Relaxed structures from a DFT study of interstitial H near the interface of amorphous HfO2 on amorphous InGaZn4O7

They can include metastable forms and reference structures, such as a clean host or a free molecule. Learned potentials proposed many of the starting structures, and made any amorphous part.

A periodic cell (Ga11HHf40In11O157Zn44, charge -1), relaxed in HSE06:
264
Lattice="11 0 0 0 11 0 0 0 26.5684" pbc="T T T"
O 4.456 8.632 0.085
O 2.994 6.499 0.607
O 10.964 7.094 0.555
O 9.748 9.449 0.744
In 1.478 2.558 0.835
O 6.834 9.046 0.92
Zn 0.093 10.847 1.047
Zn 7.342 7.149 1.084
O 6.177 5.583 1.275
Zn 2.873 8.408 1.326
O 1.86 10.005 1.342
Zn 5.829 1.87 1.443
O 5.14 0.026 1.479
O 1.385 4.522 1.451
In 8.044 10.6 1.63
O 10.848 1.733 1.932
Zn 4.401 5.961 1.937
Zn 3.292 0.084 2.129
O 7.661 1.61 2.237
Zn 10.165 7.975 2.171
Zn 5.543 9.21 2.44
O 2.582 1.867 2.48
O 5.245 3.377 2.52
O 8.854 4.175 2.637
Ga 9.24 2.4 2.704
Zn 6.878 4.37 2.67
O 8.425 7.239 2.762
O 4.254 7.841 2.759
H 9.518 10.929 2.758
Zn 1.48 5.165 3.224
O 3.438 5.487 3.644
O 6.989 9.949 3.604
Zn 0.903 1.856 3.702
O 0.109 6.396 3.741
In 3.673 3.217 3.754
O 10.274 8.995 3.973
O 3.942 10.546 3.971
In 9.021 5.685 4.11
Zn 8.171 8.597 4.339
Zn 5.725 0.207 4.4
O 9.915 1.95 4.442
Ga 3.713 7.178 4.439
Zn 9.882 10.913 4.441
O 1.697 3.525 4.452
O 7.044 4.872 4.601
O 2.198 8.314 4.631
Ga 0.422 7.842 4.834
O 4.981 2.073 5.017
O 1.26 0.316 5.061
Ga 2.688 10.046 5.156
Zn 6.317 3.373 5.486
O 8.219 7.176 5.667
O 5.03 7.425 5.671
Zn 0.934 4.625 5.928
O 9.946 4.933 5.888
Zn 9.501 3.029 6.061
Zn 6.477 6.148 6.052
O 8.915 10.527 6.079
O 5.985 10.871 6.39
O 2.172 5.965 6.504
Ga 1.139 1.306 6.624
O 0.029 7.897 6.622
O 7.707 2.44 6.745
Zn 4.616 1.301 6.761
Zn 5.316 9.007 6.762
Ga 7.653 0.532 6.932
O 0.365 2.92 6.94
O 5.329 4.532 6.896
O 3.324 9.622 6.862
In 9.409 6.542 7.318
Zn 10.12 9.566 7.275
O 2.807 1.192 7.425
Zn 3.649 5.247 7.499
O 0.211 0.173 7.75
Zn 1.829 7.48 7.707
O 7.607 5.518 8.021
In 6.56 3.657 8.419
O 6.307 8.344 8.362
O 5.224 2.025 8.493
Ga 2.627 10.443 8.454
O 7.694 0.261 8.739
Zn 0.618 3.877 8.705
O 10.661 5.578 8.743
O 9.353 8.411 8.723
O 3.504 6.852 8.903
O 1.524 8.999 8.907
O 2.575 4.113 8.961
Zn 3.296 2.325 9.207
Ga 0.253 0.9 9.447
Zn 4.596 8.351 9.471
Zn 5.729 0.53 9.59
In 6.706 6.454 9.623
O 4.182 10.249 9.59
O 10.676 2.563 9.809
In 7.671 9.34 9.787
O 2.042 0.735 9.85
O 5.351 4.874 10.055
In 10.893 8.917 10.236
Zn 8.254 1.342 10.424
O 7.363 3.107 10.401
O 10.121 10.856 10.392
In 3.311 5.476 10.477
Ga 10.252 5.909 10.474
O 8.407 6.108 10.89
O 6.038 7.98 10.865
O 4.067 2.075 11.044
O 0.469 7.135 11.091
O 6.888 10.981 11.076
Zn 5.57 3.321 11.365
O 8.901 8.86 11.473
In 3.336 10.969 11.527
Zn 8.407 4.254 11.631
O 10.41 4.541 11.715
Zn 10.758 2.612 11.765
O 1.612 9.813 11.965
O 2.289 4.596 12.099
O 3.695 6.899 12.093
Zn 2.033 7.954 12.158
Zn 9.423 10.598 12.234
O 9.075 1.582 12.291
Zn 2.748 2.662 12.401
Zn 8.292 7.382 12.546
Ga 5.152 7.94 12.579
O 4.715 9.732 12.591
Zn 6.374 10.779 12.931
O 1.018 1.837 12.971
Zn 0.554 5.445 13.071
O 5.145 4.006 13.168
O 6.534 7.025 13.428
O 3.731 0.936 13.458
O 8.177 4.092 13.559
Zn 3.482 5.111 13.626
Zn 1.055 10.853 13.687
O 6.543 1.612 13.779
O 1.391 7.119 13.782
Ga 8.272 2.264 13.86
O 9.546 6.658 13.882
O 10.202 9.965 13.875
Zn 6.488 5.079 13.981
Zn 10.746 8.116 14.333
O 7.174 9.593 14.279
O 2.956 3.194 14.403
O 10.93 4.267 14.636
Zn 4.077 10.262 14.607
Hf 4.81 2.234 14.675
O 4.516 8.204 14.731
O 2.192 9.723 14.906
Hf 1.134 2.687 14.977
O 9.311 1.53 15.183
Hf 9.282 5.258 15.35
O 3.11 5.755 15.442
Hf 2.58 7.712 15.428
Hf 8.747 10.327 15.373
Hf 6.511 7.847 15.528
O 0.978 0.852 15.584
O 7.273 5.894 15.612
O 4.776 0.696 16.021
O 5.111 3.77 16.034
O 8.477 8.348 16.107
O 8.202 3.762 16.236
O 0.649 7.95 16.16
O 7.54 0.469 16.538
O 10.253 9.999 16.618
O 1.83 3.308 16.798
Hf 1.312 10.278 16.861
O 5.403 6.58 17.016
O 5.878 9.111 17.001
Hf 3.392 4.616 17.117
O 9.831 6.032 17.124
Hf 8.736 2.068 17.231
O 2.905 8.766 17.198
Hf 6.609 4.718 17.378
Hf 10.101 8.041 17.464
Hf 5.858 0.077 17.663
O 1.95 0.703 18.063
O 10.26 3.512 18.051
Hf 4.483 7.929 18.189
O 10.168 1.036 18.286
O 7.255 2.87 18.334
O 2.99 6.219 18.293
Hf 0.917 2.305 18.51
O 4.896 4.262 18.491
O 0.325 9.403 18.645
O 7.699 5.808 18.74
O 8.753 8.671 18.906
O 7.521 0.306 18.995
O 4.751 9.881 18.962
O 5.097 1.485 19.198
O 2.34 3.797 19.19
Hf 9.571 5.096 19.186
O 0.329 6.87 19.323
Hf 9.382 10.605 19.566
O 5.663 7.433 19.821
Hf 4.201 3.224 20.084
Hf 1.873 5.678 20.064
Hf 7.23 1.988 20.323
Hf 7.684 7.689 20.293
O 8.678 3.632 20.367
Hf 1.093 8.765 20.359
O 0.657 1.994 20.511
O 2.416 10.309 20.549
O 2.799 7.575 20.568
Hf 4.372 10.97 20.55
O 10.976 4.674 20.711
O 9.011 1.123 20.835
O 9.018 6.407 20.916
O 10.906 10.339 21.049
O 5.913 3.415 21.092
O 3.351 1.66 21.184
O 3.583 4.988 21.164
O 8.376 9.516 21.267
O 6.178 0.52 21.417
Hf 10.041 2.736 21.565
Hf 4.714 7.398 21.655
Hf 1.602 0.699 21.843
O 4.737 9.453 21.886
O 6.731 7.998 22.146
O 10.988 8.001 22.054
O 1.435 5.967 22.286
Hf 10.258 5.9 22.455
O 7.87 2.543 22.635
O 5.765 5.889 22.597
Hf 6.617 10.051 22.716
Hf 9.901 9.861 22.837
O 10.864 1.168 22.925
O 1.767 3.283 22.967
Hf 6.57 4.08 22.953
O 1.711 9.736 23.006
Hf 2.986 4.705 23.123
O 10.328 3.956 23.177
O 3.584 7.294 23.337
O 8.299 5.499 23.411
Hf 1.551 7.733 23.469
O 8.312 10.9 23.537
O 4.648 3.497 23.607
O 2.355 1.014 23.79
O 8.855 8.281 23.768
Hf 7.145 7.09 24.077
O 5.776 0.605 24.216
Hf 0.58 2.465 24.481
O 10.986 6.713 24.457
O 6.095 8.907 24.485
Hf 7.784 1.513 24.65
O 10.841 9.631 24.679
Hf 4.08 1.901 24.832
O 2.492 5.694 24.835
O 7.217 3.587 24.939
Zn 9.18 4.144 24.878
Hf 1.874 10.441 25.029
O 9.573 2.118 25.072
O 5.626 6.118 25.201
O 2.18 8.41 25.285
Hf 3.952 7.176 25.436
O 2.433 2.906 25.594
Hf 9.871 8.107 25.649
O 3.714 0.037 25.713
O 0.033 4.107 25.73
O 8.201 7.012 25.89
O 0.821 0.894 26.02
Hf 5.623 10.215 26.058
Zn 5.949 4.421 26.236
O 7.36 0.386 26.296
O 5.144 2.623 26.331
Hf 1.126 5.659 26.385

A periodic cell (Ga22HHf80In22O314Zn88, charge +1), relaxed in HSE06:
527
Lattice="11 11 0 -11 11 0 0 0 26.5684" pbc="T T T"
O -6.611 8.621 0.136
O 4.387 8.621 0.142
O -0.049 7.1 0.543
O -0.055 18.114 0.542
O 2.936 6.487 0.67
O 2.955 17.482 0.651
In 1.457 2.486 0.855
O -4.217 8.956 0.895
O 6.771 8.95 0.908
O -1.279 9.485 0.865
In 1.445 13.513 0.868
O -1.282 20.491 0.879
Zn -3.647 7.09 1.098
Zn 0.165 10.777 1.053
Zn -3.656 18.084 1.109
Zn 0.192 21.736 1.131
O -4.825 5.539 1.308
O -4.834 16.535 1.319
Zn -5.085 12.782 1.419
Zn 5.907 12.792 1.423
O 1.279 4.454 1.462
Zn -8.124 8.362 1.451
Zn 2.86 8.368 1.466
O -9.115 9.957 1.541
O 1.875 9.972 1.482
O -5.837 10.97 1.504
O 5.172 10.977 1.5
O 1.287 15.479 1.474
In -3.009 10.495 1.561
In 7.979 10.487 1.571
O -0.148 1.561 2.026
Zn 4.423 6.025 1.976
O -0.138 12.57 2.027
Zn 4.427 17.017 1.967
Zn -0.824 7.905 2.18
Zn -7.66 11.071 2.192
Zn 3.33 11.075 2.161
Zn -0.83 18.896 2.185
O -3.177 12.416 2.286
O 7.822 12.421 2.26
Zn -5.448 9.139 2.486
Zn 5.536 9.144 2.5
O -8.383 12.864 2.482
O 2.623 12.87 2.478
O -5.605 14.217 2.578
O 5.385 14.234 2.566
O -2.11 4.105 2.695
Zn -4.091 4.366 2.706
O -2.109 15.108 2.696
Zn -4.089 15.358 2.709
Ga -1.706 2.346 2.782
O -2.563 7.228 2.778
Ga -1.7 13.348 2.775
O -2.569 18.229 2.784
O -6.749 7.803 2.874
O 4.236 7.805 2.882
Zn 1.479 5.166 3.205
Zn 1.48 16.174 3.22
O 3.458 5.418 3.615
O -3.943 9.945 3.563
O 7.052 9.949 3.568
O 3.462 16.424 3.617
Zn 0.984 1.849 3.732
O 0.12 6.499 3.658
Zn 0.989 12.846 3.731
In -7.259 14.209 3.735
In 3.739 14.213 3.737
O 0.116 17.503 3.661
O -0.734 9.164 3.915
O -0.732 20.167 3.916
O -7.004 10.579 4.032
O 3.99 10.578 4.01
In -1.954 5.692 4.128
In -1.958 16.691 4.131
O 1.732 3.532 4.436
Zn -2.781 8.655 4.412
Zn 8.219 8.66 4.42
Zn -5.203 11.216 4.4
Zn 5.785 11.22 4.4
O 1.734 14.532 4.44
O -1.039 1.871 4.509
O -1.034 12.873 4.508
O -3.911 4.877 4.624
Ga 3.626 7.045 4.608
O 2.192 8.348 4.591
O -3.912 15.876 4.626
Ga 3.642 18.058 4.592
O 2.198 19.345 4.596
Zn -0.856 10.933 4.731
Zn 10.148 10.932 4.739
Ga 0.405 7.944 4.774
Ga 0.408 18.947 4.776
O -5.976 13.077 5.039
O 5.026 13.079 5.034
O -9.72 11.302 5.104
O 1.282 11.303 5.102
Ga -8.259 10.027 5.183
Ga 2.741 10.028 5.172
Zn -4.631 14.366 5.506
Zn 6.371 14.369 5.509
O -2.713 7.185 5.666
O -5.942 7.392 5.708
O 5.055 7.391 5.707
O -2.716 18.186 5.669
Zn 1.053 4.684 5.916
O -0.95 4.957 5.862
Zn 1.051 15.681 5.925
O -0.952 15.956 5.864
Zn -1.426 3.06 6.109
Zn -4.47 6.146 6.091
O -2.091 10.421 6.124
O 8.904 10.418 6.123
Zn -1.426 14.059 6.106
Zn -4.473 17.146 6.09
O 2.386 6.087 6.276
O 2.375 17.081 6.293
O -4.977 10.855 6.387
O 6.018 10.857 6.386
O 0.085 7.928 6.575
O 0.082 18.932 6.576
Ga 1.196 1.345 6.66
Ga 1.195 12.346 6.657
O -3.223 13.425 6.745
O 7.777 13.425 6.744
Zn -5.634 8.988 6.764
Zn 5.364 8.987 6.762
Zn -6.319 12.312 6.772
Zn 4.68 12.318 6.772
O 0.473 2.99 6.928
O -7.694 9.506 6.893
O 3.305 9.509 6.885
O 0.471 13.989 6.932
O -5.635 15.517 6.9
O 5.364 15.516 6.901
Ga -3.305 11.514 6.952
Ga 7.692 11.514 6.951
In -1.534 6.568 7.325
In -1.534 17.567 7.326
Zn -0.806 9.565 7.369
O -8.138 12.129 7.41
O 2.862 12.132 7.408
Zn -0.809 20.565 7.37
Zn 3.713 5.303 7.499
Zn 3.711 16.303 7.501
Zn 1.992 7.656 7.558
Zn 1.99 18.651 7.563
O 0.125 0.291 7.722
O 0.129 11.29 7.722
O -3.365 5.536 7.993
O -3.364 16.535 7.996
O -4.651 8.35 8.37
O 6.347 8.35 8.368
In -4.414 14.67 8.432
In 6.582 14.672 8.436
Ga -8.328 10.458 8.479
Ga 2.671 10.461 8.473
O -5.75 13.03 8.506
O 5.248 13.032 8.506
Zn 0.648 3.89 8.726
O -0.321 5.572 8.735
Zn 0.649 14.893 8.729
O -0.32 16.576 8.739
O -1.601 8.391 8.751
O 1.472 9.088 8.842
O -3.293 11.268 8.759
O 7.704 11.267 8.758
O -1.604 19.391 8.752
O 1.47 20.085 8.847
O 2.615 4.151 8.904
O 3.497 6.898 8.862
O 2.615 15.152 8.913
O 3.502 17.898 8.865
Zn -7.67 13.359 9.214
Zn 3.329 13.36 9.217
Ga 0.258 0.921 9.454
Zn -6.361 8.359 9.48
Zn 4.637 8.359 9.475
Ga 0.258 11.923 9.453
In -4.253 6.47 9.616
O -6.8 10.255 9.606
O 4.198 10.255 9.601
Zn -5.251 11.54 9.618
Zn 5.747 11.54 9.616
In -4.255 17.467 9.617
O -0.297 2.591 9.821
In 7.708 9.349 9.803
In -3.288 9.351 9.803
O -8.942 11.775 9.836
O 2.058 11.777 9.835
O -0.299 13.592 9.82
O -5.644 15.908 10.034
O 5.361 15.909 10.039
In -0.058 8.942 10.287
In -0.064 19.939 10.287
O -0.87 10.873 10.392
O 10.129 10.871 10.391
Zn -2.741 12.365 10.437
Zn 8.256 12.362 10.437
O -3.629 14.134 10.407
O 7.37 14.132 10.408
In 3.308 5.513 10.455
Ga -0.722 5.928 10.466
In 3.313 16.517 10.461
Ga -0.724 16.928 10.469
O -2.568 6.125 10.882
O -4.929 7.996 10.867
O 6.063 7.991 10.865
O -2.57 17.125 10.886
O -6.921 13.096 11.046
O 4.079 13.097 11.049
O 0.52 7.132 11.071
O -4.088 10.988 11.095
O 6.908 10.987 11.093
O 0.513 18.135 11.081
Zn -5.428 14.359 11.364
Zn 5.572 14.359 11.369
O -2.064 8.87 11.488
In -7.665 10.991 11.537
In 3.334 10.989 11.535
O -2.071 19.87 11.489
Zn -2.574 4.277 11.638
Zn -2.575 15.277 11.643
O -0.577 4.564 11.717
O -0.577 15.564 11.719
Zn -0.231 2.635 11.778
Zn -0.232 13.636 11.776
O -9.397 9.824 11.944
O 1.601 9.818 11.937
O 2.303 4.609 12.077
O 3.707 6.919 12.069
O 2.308 15.616 12.087
O 3.708 17.934 12.057
Zn 2.052 7.966 12.168
Zn -1.578 10.624 12.238
Zn 9.424 10.623 12.238
Zn 2.053 18.971 12.17
O -1.917 12.608 12.294
O 9.083 12.606 12.291
Zn -8.247 13.681 12.406
Zn 2.75 13.682 12.403
Zn -2.702 7.394 12.548
Ga -5.835 7.96 12.571
Ga 5.163 7.955 12.571
O -6.287 9.748 12.593
O 4.709 9.742 12.586
Zn -2.703 18.394 12.552
Zn -4.627 10.791 12.942
Zn 6.366 10.79 12.94
O 1.024 1.85 12.984
O 1.023 12.846 12.978
Zn 0.55 5.461 13.078
Zn 0.556 16.463 13.077
O -5.854 15.02 13.168
O 5.144 15.021 13.175
O -4.463 7.04 13.426
O 6.535 7.036 13.428
O 3.723 11.946 13.459
O -7.277 11.953 13.459
O -2.821 4.108 13.563
Zn 3.487 5.125 13.612
O -2.82 15.111 13.569
Zn 3.48 16.111 13.638
Zn -9.954 10.876 13.697
Zn 1.045 10.874 13.692
O 1.383 7.134 13.777
O -4.456 12.624 13.783
O 6.538 12.623 13.782
O 1.392 18.135 13.781
O -1.455 6.668 13.888
O -0.802 9.985 13.881
Ga -2.73 13.281 13.86
Ga 8.265 13.279 13.855
O -1.454 17.672 13.892
O -0.799 20.984 13.879
Zn -4.511 5.095 13.977
Zn -4.513 16.091 13.987
Zn -0.263 8.133 14.332
O -3.838 9.6 14.289
O 7.158 9.598 14.287
Zn -0.255 19.134 14.331
O 2.96 3.214 14.415
O 2.953 14.206 14.409
O -0.071 4.279 14.648
Zn -6.931 10.272 14.61
Zn 4.067 10.269 14.609
O -0.071 15.281 14.645
O -6.494 8.213 14.732
O 4.505 8.216 14.73
Hf -6.189 13.244 14.676
Hf 4.805 13.24 14.68
O -8.821 9.742 14.909
O 2.175 9.736 14.898
Hf 1.139 2.705 14.988
Hf 1.131 13.7 14.987
O -1.703 12.54 15.188
O 9.289 12.533 15.182
Hf -1.725 5.27 15.355
O 3.104 5.771 15.427
Hf 2.565 7.726 15.42
Hf -2.265 10.34 15.374
Hf 8.734 10.339 15.37
Hf -1.722 16.27 15.356
Hf 2.571 18.725 15.428
Hf -4.499 7.854 15.526
Hf 6.497 7.855 15.525
O 3.096 16.767 15.45
O -3.738 5.903 15.616
O -10.034 11.877 15.61
O 0.966 11.869 15.601
O -3.735 16.908 15.622
O -6.232 11.704 16.02
O 4.767 11.697 16.022
O -5.881 14.785 16.031
O 5.098 14.775 16.042
O -2.535 8.357 16.11
O -2.538 19.359 16.112
O -2.806 3.774 16.243
O 0.632 7.957 16.159
O -2.806 14.779 16.248
O 0.636 18.959 16.162
O -0.764 10.011 16.626
O -3.469 11.474 16.551
O 7.531 11.466 16.554
O -0.762 21.013 16.619
O 1.828 3.328 16.821
O 1.823 14.317 16.814
Hf -9.704 10.287 16.868
Hf 1.295 10.284 16.863
O -5.618 6.572 17.021
O 5.37 6.566 17.018
O -5.134 9.109 17.007
O 5.861 9.102 17.011
Hf 3.389 4.639 17.097
O -1.188 6.036 17.142
Hf 3.383 15.628 17.123
O -1.186 17.038 17.145
O -8.11 8.766 17.204
O 2.885 8.771 17.193
Hf -2.274 13.077 17.226
Hf 8.727 13.073 17.218
Hf -4.412 4.715 17.373
Hf -4.411 15.721 17.374
Hf -0.923 8.048 17.458
Hf -0.924 19.052 17.451
Hf -5.157 11.073 17.662
Hf 5.841 11.065 17.664
O -0.76 3.513 18.072
O -9.072 11.704 18.086
O 1.931 11.7 18.08
O -0.754 14.512 18.063
Hf -6.528 7.929 18.187
Hf 4.453 7.926 18.184
O -0.863 1.038 18.305
O 2.96 6.214 18.297
O -0.857 12.04 18.302
O 7.235 13.846 18.327
O -3.76 13.869 18.336
O 2.98 17.217 18.324
Hf 0.902 2.312 18.517
Hf 0.903 13.304 18.516
O -6.129 15.252 18.489
O 4.88 15.251 18.503
O 0.307 9.397 18.648
O 0.296 20.405 18.649
O -3.33 5.799 18.749
O -3.326 16.825 18.763
O -2.263 8.666 18.919
O -2.259 19.658 18.921
O -6.269 9.881 18.966
O 4.725 9.874 18.968
O -3.511 11.287 19.009
O 7.485 11.267 19.012
O 2.303 3.786 19.246
Hf -1.467 5.092 19.193
O -5.918 12.489 19.213
O 5.089 12.478 19.225
O 2.32 14.788 19.218
Hf -1.451 16.085 19.193
O 0.305 6.86 19.361
O 0.328 17.873 19.363
Hf -1.644 10.604 19.565
Hf 9.354 10.599 19.559
O -5.365 7.434 19.838
O 5.623 7.404 19.818
Hf 1.854 5.678 20.073
Hf -6.822 14.224 20.083
Hf 4.177 14.219 20.092
Hf 1.862 16.672 20.08
Hf -3.343 7.693 20.302
Hf -3.804 12.975 20.312
Hf 7.187 12.962 20.301
Hf -3.349 18.636 20.259
O -2.379 3.621 20.388
Hf 1.057 8.755 20.362
O -2.36 14.626 20.386
Hf 1.05 19.74 20.359
O 0.612 1.989 20.525
O 0.628 12.992 20.525
O 2.768 7.583 20.571
O -8.616 10.283 20.552
O 2.389 10.298 20.561
Hf -6.658 10.965 20.55
Hf 4.348 10.955 20.56
O 2.76 18.568 20.618
O -0.078 4.66 20.749
O -0.054 15.663 20.726
O -2.026 12.113 20.847
O -2.014 6.402 20.921
O 8.965 12.103 20.851
O -1.997 17.391 20.916
O 3.607 5.054 21.142
O -0.127 10.333 21.057
O -5.111 14.404 21.108
O 5.893 14.394 21.118
O -0.139 21.326 21.062
O -7.694 12.649 21.174
O 3.325 12.65 21.191
O 3.574 15.987 21.186
O -2.649 9.51 21.289
O 8.327 9.485 21.293
O -4.854 11.508 21.426
O 6.159 11.484 21.43
Hf -1.012 2.713 21.566
Hf 4.676 7.362 21.639
Hf -0.996 13.72 21.572
Hf -6.318 7.402 21.666
Hf -9.436 11.678 21.812
Hf 1.573 11.693 21.832
O -6.307 9.449 21.905
O 4.717 9.412 21.885
O 6.703 7.907 22.136
O -0.069 7.99 22.075
O -0.055 18.989 22.077
O -4.299 7.996 22.164
O 1.415 5.975 22.287
O 1.402 16.95 22.309
Hf -0.75 5.88 22.424
Hf -0.765 16.877 22.444
O -5.258 5.891 22.633
O 5.647 5.844 22.682
Hf -4.426 10.048 22.729
Hf 6.615 9.968 22.665
O -3.148 13.514 22.672
O 7.846 13.516 22.692
Hf -1.139 9.861 22.841
Hf -1.147 20.834 22.842
O -0.133 1.217 22.948
O -0.157 12.161 22.943
Hf 6.551 15.088 22.944
O 1.86 3.409 23.012
O -9.365 9.742 23.013
O 1.661 9.726 23.004
O 1.767 14.304 23.026
Hf -4.43 15.061 22.958
Hf 3.125 4.827 23.136
Hf 2.987 15.729 23.146
O -0.689 3.904 23.221
O -0.706 14.939 23.193
O 3.531 7.217 23.343
O -2.712 5.497 23.403
O -2.757 16.492 23.393
O 3.551 18.253 23.354
Hf 1.507 7.723 23.466
O 8.262 10.891 23.537
Hf 1.524 18.717 23.468
O -2.729 10.886 23.562
O -6.342 14.482 23.644
O 4.651 14.506 23.652
O -2.191 8.29 23.81
O -8.68 12.048 23.773
O 2.338 12.012 23.788
O -2.204 19.279 23.795
Hf -3.895 7.081 24.091
Hf -3.914 18.057 24.108
O -5.277 11.582 24.229
O 5.727 11.612 24.216
Hf 0.676 2.573 24.388
O -0.046 6.705 24.473
O -4.971 8.876 24.504
O 6.043 8.885 24.477
Hf 0.553 13.466 24.491
O -0.052 17.727 24.471
Hf 7.591 12.476 24.592
O -0.196 9.634 24.714
Hf -3.241 12.507 24.659
O -0.236 20.662 24.723
Hf -6.932 12.89 24.844
Zn -1.849 4.232 24.89
O 2.47 5.662 24.894
Hf 4.03 12.911 24.857
Zn -1.85 15.129 24.894
O 2.453 16.694 24.872
Hf 1.845 10.436 24.997
Hf -9.187 10.456 24.985
O -3.799 14.588 24.964
O 7.266 14.583 24.961
O -1.453 13.092 25.101
O -1.475 1.963 25.19
O -5.409 6.115 25.244
O 5.574 6.125 25.272
O 2.165 8.418 25.268
O 2.153 19.44 25.27
Hf -7.094 7.174 25.47
Hf 3.884 7.169 25.491
O 2.413 2.886 25.633
Hf -1.154 8.087 25.641
O 2.413 13.898 25.643
Hf -1.163 19.09 25.641
O -0.034 4.078 25.727
O -7.356 11.025 25.726
O 3.679 11.031 25.729
O -0.003 15.101 25.736
H -1.051 1.39 25.843
O -2.797 6.95 25.897
O -2.813 17.974 25.903
O 0.817 11.876 26.047
O 0.752 0.881 26.058
Hf -5.452 10.184 26.061
Hf 5.557 10.166 26.063
Zn 5.946 15.404 26.245
O 7.306 11.341 26.279
O -3.718 11.375 26.308
O 5.194 13.579 26.323
Zn -5.087 15.397 26.26
Hf 1.087 5.623 26.408
O -5.862 13.584 26.354
Hf 1.092 16.639 26.41
